Relaxed structures: Fm-3m PbSe(100) on Pmn21 Cu2MgSiS4(010)

7 cells of PbSe(100) on 3 of Cu2MgSiS4(010), with [013] along [101]; the film is strained by +5.0% and −0.1% in the plane and −0.5% along its normal. The learned potential PET-MAD placed the film on the substrate, for up to three pairs of terminations. DFT then relaxed up to 6 Å on each side of the interface, with the rest of the substrate held and the rest of the film rigid, and the same atoms of each slab alone.

The interface (36 Cu, 18 Mg, 56 Pb, 72 S, 56 Se and 18 Si atoms), relaxed in r2SCAN+rVV10:
256
Lattice="6.1539 7.5068 0 -12.3078 7.5068 0 0 0 56" pbc="T T F"
S 0.742 1.722 7.353
S -5.412 5.784 7.356
S 0.742 5.784 7.356
S -5.412 9.229 7.353
S 0.742 9.229 7.353
S -5.412 13.29 7.356
Cu -3.332 5.642 8.076
Cu 2.821 5.642 8.076
Cu -9.486 9.366 8.072
Cu -3.332 9.366 8.072
Cu 2.822 9.366 8.072
Cu -3.332 13.149 8.076
S -8.265 7.505 8.262
S -2.111 7.505 8.262
S 4.043 7.505 8.262
Si -12.256 7.506 8.39
Si -6.102 7.506 8.39
Si 0.052 7.506 8.39
Mg -6.021 3.753 8.586
Mg 0.133 3.753 8.586
Mg -6.021 11.259 8.586
S -2.358 3.752 8.738
S -8.511 11.258 8.738
S -2.358 11.258 8.738
S -11.631 7.51 10.466
S -5.477 7.51 10.466
S 0.677 7.51 10.466
Mg -9.168 7.508 10.565
Mg -3.014 7.508 10.565
Mg 3.14 7.508 10.565
Si -3.032 3.755 10.777
Si -9.186 11.262 10.777
Si -3.032 11.262 10.777
S -5.166 3.755 10.879
S 0.988 3.755 10.879
S -5.166 11.262 10.879
Cu 0.01 1.832 11.644
Cu -6.145 5.68 11.642
Cu 0.008 5.68 11.642
Cu -6.144 9.339 11.644
Cu 0.01 9.339 11.644
Cu -6.145 13.187 11.642
S -2.263 2.024 11.771
S -8.418 5.487 11.769
S -2.264 5.487 11.769
S 3.89 5.487 11.769
S -8.417 9.531 11.771
S -2.263 9.531 11.771
S 0.801 1.72 13.815
S -5.353 5.787 13.815
S 0.801 5.787 13.815
S -5.353 9.226 13.815
S 0.801 9.226 13.815
S -5.353 13.294 13.815
Cu -3.085 1.895 13.918
Cu -3.085 5.612 13.918
Cu 3.069 5.612 13.918
Cu -9.239 9.402 13.918
Cu -3.085 9.402 13.918
Cu -3.085 13.119 13.918
S -8.243 7.507 14.732
S -2.09 7.507 14.732
S 4.064 7.507 14.732
Si -12.261 7.507 14.838
Si -6.107 7.507 14.838
Si 0.047 7.507 14.838
Mg -6.094 3.753 14.983
Mg 0.06 3.753 14.983
Mg -6.094 11.26 14.983
S -2.392 3.753 15.078
S -8.546 11.26 15.078
S -2.392 11.26 15.078
S -11.623 7.507 16.878
S -5.469 7.507 16.878
S 0.685 7.507 16.878
Mg -9.171 7.507 16.973
Mg -3.017 7.507 16.973
Mg 3.137 7.507 16.973
Si -3.03 3.753 17.117
Si -9.184 11.26 17.117
Si -3.03 11.26 17.117
S -5.167 3.753 17.224
S 0.987 3.753 17.224
S -5.166 11.26 17.224
Cu -0.008 1.858 18.038
Cu -6.162 5.648 18.038
Cu -0.008 5.648 18.038
Cu -6.162 9.365 18.038
Cu -0.008 9.365 18.038
Cu -6.162 13.155 18.038
S -2.276 2.034 18.141
S -8.43 5.473 18.141
S -2.276 5.473 18.141
S 3.878 5.473 18.141
S -8.43 9.54 18.141
S -2.276 9.54 18.141
S 0.78 1.703 20.213
S -5.356 5.808 20.217
S 0.792 5.799 20.2
S -5.361 9.253 20.209
S 0.795 9.258 20.209
S -5.375 13.275 20.21
Cu -3.089 1.904 20.298
Cu -3.093 5.636 20.292
Cu 3.055 5.617 20.289
Cu -9.269 9.395 20.282
Cu -3.098 9.408 20.29
Cu -3.109 13.128 20.282
S -8.238 7.511 21.039
S -2.094 7.524 21.098
S 4.038 7.507 21.096
Si -6.111 7.538 21.239
Si 0.037 7.527 21.205
Si -6.137 14.989 21.236
Mg -6.119 3.786 21.403
S -2.426 3.776 21.433
Mg 0.04 3.753 21.366
S -8.579 11.251 21.403
Mg -6.122 11.26 21.437
S -2.426 11.275 21.413
Mg -9.209 7.552 23.245
S -11.658 7.427 23.29
S 0.712 7.531 23.263
S -5.479 7.591 23.3
Mg 3.18 7.48 23.373
Mg -3.017 7.596 23.35
Si -3.012 3.796 23.495
Si -9.149 11.232 23.466
Si -3.056 11.318 23.462
S 0.985 3.769 23.645
S -5.172 3.8 23.701
S -5.189 11.25 23.687
Cu -0.153 1.892 23.942
Cu -0.182 5.616 23.99
Cu -6.35 5.657 24.028
Cu -0.175 9.439 24.002
S 3.93 5.432 24.448
S -8.521 5.558 24.444
S -2.302 2.04 24.463
S -2.329 5.544 24.494
S -8.455 9.511 24.46
S -2.311 9.626 24.52
Cu -6.171 9.391 24.662
Cu -6.077 13.119 24.718
Se -5.358 13.454 27.045
Se -5.979 9.056 27.089
Se 1.673 2.675 27.347
Pb -0.191 5.506 27.322
Pb -4.451 6.533 27.312
Pb -9.052 7.767 27.281
Pb 0.754 9.822 27.302
Pb -3.682 10.966 27.254
Pb -8.195 11.987 27.33
Pb -1.105 1.262 27.393
Se -6.88 4.77 27.357
Se 2.608 6.972 27.357
Se -1.665 7.966 27.377
Se -2.642 3.744 27.492
Pb -7.123 4.958 30.207
Se -0.005 5.376 30.231
Se -4.42 6.494 30.221
Pb 2.494 7.113 30.248
Se -8.804 7.532 30.163
Pb -1.858 8.193 30.234
Pb -6.248 9.251 30.246
Se 0.873 9.666 30.218
Se -3.558 10.77 30.182
Se -0.869 1.063 30.286
Pb 1.63 2.803 30.251
Pb -2.767 3.919 30.301
Se -7.883 11.797 30.29
Pb -5.418 13.515 30.28
Pb -0.923 1.127 33.377
Se 1.714 2.735 33.377
Se -2.682 3.808 33.377
Se -7.077 4.88 33.377
Pb -0.044 5.416 33.377
Pb -4.44 6.489 33.377
Se 2.593 7.025 33.377
Pb -8.836 7.561 33.377
Se -1.803 8.097 33.377
Se -6.198 9.169 33.377
Pb 0.835 9.706 33.377
Pb -3.561 10.778 33.377
Pb -7.957 11.851 33.377
Se -5.319 13.459 33.377
Se -0.923 1.127 36.434
Pb 1.714 2.735 36.434
Pb -2.682 3.808 36.434
Pb -7.077 4.88 36.434
Se -0.044 5.416 36.434
Se -4.44 6.489 36.434
Pb 2.593 7.025 36.434
Se -8.836 7.561 36.434
Pb -1.803 8.097 36.434
Pb -6.198 9.169 36.434
Se 0.835 9.706 36.434
Se -3.561 10.778 36.434
Se -7.957 11.851 36.434
Pb -5.319 13.459 36.434
Pb -0.923 1.127 39.491
Se 1.714 2.735 39.491
Se -2.682 3.808 39.491
Se -7.077 4.88 39.491
Pb -0.044 5.416 39.491
Pb -4.44 6.489 39.491
Se 2.593 7.025 39.491
Pb -8.836 7.561 39.491
Se -1.803 8.097 39.491
Se -6.198 9.169 39.491
Pb 0.835 9.706 39.491
Pb -3.561 10.778 39.491
Pb -7.957 11.851 39.491
Se -5.319 13.459 39.491
Se -0.923 1.127 42.548
Pb 1.714 2.735 42.548
Pb -2.682 3.808 42.548
Pb -7.077 4.88 42.548
Se -0.044 5.416 42.548
Se -4.44 6.489 42.548
Pb 2.593 7.025 42.548
Se -8.836 7.561 42.548
Pb -1.803 8.097 42.548
Pb -6.198 9.169 42.548
Se 0.835 9.706 42.548
Se -3.561 10.778 42.548
Se -7.957 11.851 42.548
Pb -5.319 13.459 42.548
Pb -0.925 1.135 45.741
Se 1.768 2.691 45.74
Se -2.627 3.763 45.74
Se -7.023 4.836 45.74
Pb -0.046 5.425 45.741
Pb -4.441 6.497 45.741
Se 2.647 6.98 45.74
Pb -8.837 7.569 45.741
Se -1.748 8.053 45.74
Se -6.144 9.125 45.74
Pb 0.834 9.714 45.741
Pb -3.562 10.787 45.741
Pb -7.958 11.859 45.741
Se -5.265 13.415 45.74
Se -0.806 0.996 48.628
Pb 1.585 2.819 48.605
Pb -2.811 3.892 48.605
Pb -7.207 4.964 48.605
Se 0.073 5.286 48.628
Se -4.322 6.358 48.628
Pb 2.464 7.109 48.605
Se -8.718 7.431 48.628
Pb -1.932 8.181 48.605
Pb -6.327 9.254 48.605
Se 0.953 9.575 48.628
Se -3.443 10.648 48.628
Se -7.839 11.72 48.628
Pb -5.448 13.543 48.605

The strained slab of Fm-3m PbSe(100) alone (56 Pb and 56 Se atoms), relaxed in r2SCAN+rVV10:
112
Lattice="6.1539 7.5068 0 -12.3078 7.5068 0 0 0 34.56" pbc="T T F"
Pb -1.079 1.287 6.637
Se 1.814 2.674 6.615
Se -2.58 3.75 6.614
Se -6.973 4.821 6.617
Pb -0.196 5.574 6.632
Pb -4.589 6.651 6.637
Se 2.696 6.964 6.617
Pb -8.986 7.721 6.637
Se -1.698 8.039 6.617
Se -6.094 9.113 6.615
Pb 0.684 9.866 6.634
Pb -3.71 10.938 6.635
Pb -8.11 12.006 6.635
Se -5.217 13.401 6.616
Se -0.873 1.11 9.505
Pb 1.681 2.802 9.502
Pb -2.716 3.873 9.504
Pb -7.107 4.946 9.505
Se 0.007 5.395 9.502
Se -4.391 6.472 9.504
Pb 2.564 7.09 9.503
Se -8.783 7.542 9.504
Pb -1.832 8.166 9.505
Pb -6.228 9.235 9.504
Se 0.886 9.684 9.505
Se -3.507 10.76 9.504
Se -7.904 11.834 9.505
Pb -5.349 13.525 9.505
Pb -0.949 1.187 12.695
Se 1.689 2.795 12.695
Se -2.707 3.868 12.695
Se -7.103 4.94 12.695
Pb -0.07 5.476 12.695
Pb -4.465 6.549 12.695
Se 2.568 7.085 12.695
Pb -8.861 7.621 12.695
Se -1.828 8.157 12.695
Se -6.224 9.23 12.695
Pb 0.809 9.766 12.695
Pb -3.586 10.838 12.695
Pb -7.982 11.911 12.695
Se -5.344 13.519 12.695
Se -0.949 1.187 15.752
Pb 1.689 2.795 15.752
Pb -2.707 3.868 15.752
Pb -7.103 4.94 15.752
Se -0.07 5.476 15.752
Se -4.465 6.549 15.752
Pb 2.568 7.085 15.752
Se -8.861 7.621 15.752
Pb -1.828 8.157 15.752
Pb -6.224 9.23 15.752
Se 0.809 9.766 15.752
Se -3.586 10.838 15.752
Se -7.982 11.911 15.752
Pb -5.344 13.519 15.752
Pb -0.949 1.187 18.809
Se 1.689 2.795 18.809
Se -2.707 3.868 18.809
Se -7.103 4.94 18.809
Pb -0.07 5.476 18.809
Pb -4.465 6.549 18.809
Se 2.568 7.085 18.809
Pb -8.861 7.621 18.809
Se -1.828 8.157 18.809
Se -6.224 9.23 18.809
Pb 0.809 9.766 18.809
Pb -3.586 10.838 18.809
Pb -7.982 11.911 18.809
Se -5.344 13.519 18.809
Se -0.949 1.187 21.866
Pb 1.689 2.795 21.866
Pb -2.707 3.868 21.866
Pb -7.103 4.94 21.866
Se -0.07 5.476 21.866
Se -4.465 6.549 21.866
Pb 2.568 7.085 21.866
Se -8.861 7.621 21.866
Pb -1.828 8.157 21.866
Pb -6.224 9.23 21.866
Se 0.809 9.766 21.866
Se -3.586 10.838 21.866
Se -7.982 11.911 21.866
Pb -5.344 13.519 21.866
Pb -0.95 1.195 25.059
Se 1.743 2.751 25.058
Se -2.653 3.823 25.058
Se -7.048 4.896 25.058
Pb -0.071 5.485 25.059
Pb -4.466 6.557 25.059
Se 2.622 7.04 25.058
Pb -8.862 7.63 25.059
Se -1.774 8.113 25.058
Se -6.169 9.185 25.058
Pb 0.808 9.774 25.059
Pb -3.587 10.847 25.059
Pb -7.983 11.919 25.059
Se -5.29 13.475 25.058
Se -0.831 1.056 27.946
Pb 1.559 2.88 27.923
Pb -2.836 3.952 27.923
Pb -7.232 5.024 27.923
Se 0.048 5.346 27.946
Se -4.348 6.418 27.946
Pb 2.438 7.169 27.923
Se -8.743 7.491 27.946
Pb -1.957 8.242 27.923
Pb -6.353 9.314 27.923
Se 0.927 9.636 27.946
Se -3.468 10.708 27.946
Se -7.864 11.78 27.946
Pb -5.474 13.604 27.923
